Relaxed structures: F-43m AlP(110) on R-3 MnTiO3(01-12)

4 cells of AlP(110) on 3 of MnTiO3(01-12), with [001] along [01-1-1]; the film is strained by +1.8% and −0.7% in the plane and −0.4% along its normal. The learned potential PET-MAD placed the film on the substrate, for up to three pairs of terminations. DFT then relaxed up to 6 Å on each side of the interface, with the rest of the substrate held and the rest of the film rigid, and the same atoms of each slab alone.

The interface (40 Al, 30 Mn, 90 O, 40 P and 30 Ti atoms), relaxed in r2SCAN+rVV10:
230
Lattice="0 5.5626 0 -15.3389 0 0 0 0 50.4" pbc="T T F"
O -10.972 4.11 6.921
O -5.859 4.11 6.921
O -0.746 4.11 6.921
O -11.851 1.232 7.012
O -6.738 1.232 7.012
O -1.625 1.232 7.012
Mn -12.654 3.129 7.327
Mn -7.541 3.129 7.327
Mn -2.428 3.129 7.327
Ti -10.444 0.194 7.427
Ti -5.331 0.194 7.427
Ti -0.218 0.194 7.427
O -14.27 1.783 7.874
O -9.157 1.783 7.874
O -4.044 1.783 7.874
O -13.749 4.75 8.01
O -8.636 4.75 8.01
O -3.523 4.75 8.01
Ti -12.915 0.683 8.726
Ti -7.802 0.683 8.726
Ti -2.689 0.683 8.726
Mn -15.287 3.321 8.747
Mn -10.174 3.321 8.747
Mn -5.061 3.321 8.747
O -11.105 5.508 9.132
O -5.992 5.508 9.132
O -0.879 5.508 9.132
O -12.07 2.635 9.219
O -6.957 2.635 9.219
O -1.844 2.635 9.219
O -13.508 0.795 10.49
O -8.395 0.795 10.49
O -3.282 0.795 10.49
O -14.47 3.552 10.609
O -9.357 3.552 10.609
O -4.244 3.552 10.609
Ti -12.778 2.758 10.91
Ti -7.665 2.758 10.91
Ti -2.552 2.758 10.91
Mn -10.23 5.547 10.946
Mn -5.117 5.547 10.946
Mn -0.004 5.547 10.946
O -11.783 4.17 11.597
O -6.67 4.17 11.597
O -1.557 4.17 11.597
O -11.225 1.631 11.714
O -6.112 1.631 11.714
O -0.999 1.631 11.714
Ti -10.226 3.06 12.427
Ti -5.113 3.06 12.427
Ti 0 3.06 12.427
Mn -12.782 0.214 12.467
Mn -7.67 0.214 12.467
Mn -2.557 0.214 12.467
O -13.659 2.257 12.713
O -8.546 2.257 12.713
O -3.434 2.257 12.713
O -14.659 4.977 12.885
O -9.546 4.977 12.885
O -4.433 4.977 12.885
O -10.906 3.175 14.179
O -5.793 3.175 14.179
O -0.68 3.175 14.179
O -11.905 0.332 14.351
O -6.793 0.332 14.351
O -1.679 0.332 14.351
Mn -12.782 2.375 14.597
Mn -7.67 2.375 14.597
Mn -2.557 2.375 14.597
Ti -10.226 5.092 14.637
Ti -5.113 5.092 14.637
Ti 0 5.092 14.637
O -14.34 0.958 15.35
O -9.227 0.958 15.35
O -4.114 0.958 15.35
O -13.781 3.981 15.467
O -8.668 3.981 15.467
O -3.556 3.981 15.467
Mn -10.226 2.564 16.22
Mn -5.113 2.564 16.22
Mn 0 2.564 16.22
Ti -12.782 5.41 16.18
Ti -7.67 5.41 16.18
Ti -2.557 5.41 16.18
O -11.103 4.606 16.466
O -5.99 4.606 16.466
O -0.877 4.606 16.466
O -12.102 1.764 16.638
O -6.989 1.764 16.638
O -1.876 1.764 16.638
O -13.463 5.525 17.932
O -8.35 5.525 17.932
O -3.237 5.525 17.932
O -14.462 2.682 18.105
O -9.349 2.682 18.105
O -4.236 2.682 18.105
Mn -10.226 4.725 18.35
Mn -5.113 4.725 18.35
Mn 0 4.725 18.35
Ti -12.782 1.879 18.39
Ti -7.67 1.879 18.39
Ti -2.557 1.879 18.39
O -11.785 3.303 19.1
O -6.669 3.295 19.103
O -1.562 3.319 19.114
O -11.236 0.748 19.198
O -6.114 0.752 19.188
O -0.99 0.797 19.236
Ti -10.235 2.171 19.892
Ti -5.109 2.171 19.901
Mn -7.672 4.9 19.908
Ti -0.017 2.249 19.99
Mn -12.777 4.923 19.964
Mn -2.522 4.923 19.979
O -13.665 1.416 20.222
O -8.546 1.365 20.18
O -3.43 1.369 20.18
O -9.537 4.096 20.346
O -4.398 4.068 20.371
O -14.643 4.182 20.422
O -5.764 2.223 21.625
O -10.905 2.256 21.6
O -0.675 2.375 21.696
O -6.745 5.04 21.802
O -11.854 5.091 21.898
O -1.632 5.202 21.908
Mn -7.638 1.499 21.997
Mn -2.513 1.528 21.987
Mn -12.802 1.633 22.052
Ti -10.133 4.172 22.117
Ti -5.028 4.168 22.139
Ti -15.191 4.467 22.239
O -9.17 0.054 22.809
O -4.079 0.068 22.767
O -8.625 3.065 22.836
O -13.727 3.258 22.932
O -14.205 0.308 23.043
O -3.507 3.015 22.958
Ti -7.51 4.509 23.46
Ti -2.497 4.452 23.576
Ti -12.484 4.601 23.625
Mn -10.064 1.697 23.745
O -6.012 3.569 23.738
Mn -5.138 1.648 23.821
O -11.077 3.516 23.75
O -0.74 3.931 23.844
Mn -15.11 2.103 24.046
O -7.031 0.458 24.429
O -11.635 0.43 24.561
O -3.012 5.119 25.098
Al -7.183 0.951 26.149
P -1.454 2.114 26.1
P -9.19 2.205 26.063
P -13.126 2.482 26.099
Al -11.273 1.012 26.219
P -5.124 2.071 26.244
Al -3.274 0.666 26.419
Al -14.866 1.166 26.817
P -7.229 4.928 27.949
Al -5.299 3.537 28.048
Al -1.471 3.519 28.029
Al -9.174 3.577 27.965
P -11.081 5.017 28.011
Al -12.963 3.624 28.134
P -14.901 4.921 28.198
P -3.366 4.852 28.257
Al -7.238 0.742 29.934
P -9.136 2.204 29.946
Al -11.029 0.785 29.987
Al -3.395 0.799 30.046
P -12.96 2.17 30.003
P -5.333 2.16 29.994
P -1.462 2.176 29.995
Al -14.898 0.806 30.075
Al -12.976 3.555 31.923
Al -9.141 3.555 31.923
Al -5.306 3.555 31.923
Al -1.472 3.555 31.923
P -14.893 4.948 31.923
P -11.059 4.948 31.923
P -7.224 4.948 31.923
P -3.389 4.948 31.923
Al -14.893 0.773 33.846
Al -11.059 0.773 33.846
Al -7.224 0.773 33.846
Al -3.389 0.773 33.846
P -12.976 2.166 33.846
P -9.141 2.166 33.846
P -5.306 2.166 33.846
P -1.472 2.166 33.846
Al -12.976 3.555 35.769
Al -9.141 3.555 35.769
Al -5.306 3.555 35.769
Al -1.472 3.555 35.769
P -14.893 4.948 35.769
P -11.059 4.948 35.769
P -7.224 4.948 35.769
P -3.389 4.948 35.769
Al -14.893 0.773 37.693
Al -11.059 0.773 37.693
Al -7.224 0.773 37.693
Al -3.389 0.773 37.693
P -12.976 2.166 37.693
P -9.141 2.166 37.693
P -5.306 2.166 37.693
P -1.472 2.166 37.693
Al -12.974 3.568 39.592
Al -9.139 3.568 39.592
Al -5.305 3.568 39.592
Al -1.47 3.568 39.592
P -14.893 4.971 39.628
P -11.058 4.971 39.628
P -7.224 4.971 39.628
P -3.389 4.971 39.628
P -12.978 2.166 41.524
P -9.143 2.166 41.524
P -5.309 2.166 41.524
P -1.474 2.166 41.524
Al -14.894 0.772 41.612
Al -11.059 0.772 41.612
Al -7.224 0.772 41.612
Al -3.39 0.772 41.612
Al -12.98 3.965 43.007
Al -9.145 3.965 43.007
Al -5.31 3.965 43.007
Al -1.476 3.965 43.007
P -14.897 5.084 43.617
P -11.063 5.084 43.617
P -7.228 5.084 43.617
P -3.393 5.084 43.617

The strained slab of F-43m AlP(110) alone (40 Al and 40 P atoms), relaxed in r2SCAN+rVV10:
80
Lattice="0 5.5626 0 -15.3389 0 0 0 0 30.72" pbc="T T F"
P -12.968 2.29 6.538
P -9.134 2.29 6.539
P -5.299 2.289 6.539
P -1.464 2.29 6.538
Al -14.886 1.161 7.148
Al -11.051 1.161 7.149
Al -7.216 1.161 7.149
Al -3.381 1.161 7.149
Al -12.968 3.536 8.544
Al -9.133 3.536 8.544
Al -5.299 3.536 8.545
Al -1.464 3.537 8.544
P -14.886 4.93 8.637
P -11.051 4.93 8.637
P -7.216 4.93 8.637
P -3.382 4.93 8.637
P -12.969 2.18 10.531
P -9.135 2.18 10.531
P -5.3 2.18 10.531
P -1.465 2.18 10.531
Al -14.887 0.775 10.57
Al -11.052 0.774 10.57
Al -7.217 0.774 10.57
Al -3.382 0.775 10.57
Al -12.97 3.543 12.474
Al -9.136 3.543 12.474
Al -5.301 3.543 12.474
Al -1.466 3.543 12.474
P -14.888 4.936 12.474
P -11.053 4.936 12.474
P -7.218 4.936 12.474
P -3.384 4.936 12.474
Al -14.888 0.762 14.398
Al -11.053 0.762 14.398
Al -7.218 0.762 14.398
Al -3.384 0.762 14.398
P -12.97 2.155 14.398
P -9.136 2.155 14.398
P -5.301 2.155 14.398
P -1.466 2.155 14.398
Al -12.97 3.543 16.321
Al -9.136 3.543 16.321
Al -5.301 3.543 16.321
Al -1.466 3.543 16.321
P -14.888 4.936 16.321
P -11.053 4.936 16.321
P -7.218 4.936 16.321
P -3.384 4.936 16.321
Al -14.888 0.762 18.244
Al -11.053 0.762 18.244
Al -7.218 0.762 18.244
Al -3.384 0.762 18.244
P -12.97 2.155 18.244
P -9.136 2.155 18.244
P -5.301 2.155 18.244
P -1.466 2.155 18.244
Al -12.969 3.556 20.144
Al -9.134 3.556 20.144
Al -5.299 3.556 20.144
Al -1.464 3.556 20.144
P -14.887 4.96 20.18
P -11.053 4.96 20.18
P -7.218 4.96 20.18
P -3.383 4.96 20.18
P -12.973 2.155 22.075
P -9.138 2.155 22.075
P -5.303 2.155 22.075
P -1.468 2.155 22.075
Al -14.888 0.761 22.164
Al -11.054 0.761 22.164
Al -7.219 0.761 22.164
Al -3.384 0.761 22.164
Al -12.974 3.954 23.559
Al -9.14 3.954 23.559
Al -5.305 3.954 23.559
Al -1.47 3.954 23.559
P -14.892 5.073 24.169
P -11.057 5.073 24.169
P -7.222 5.073 24.169
P -3.388 5.073 24.169
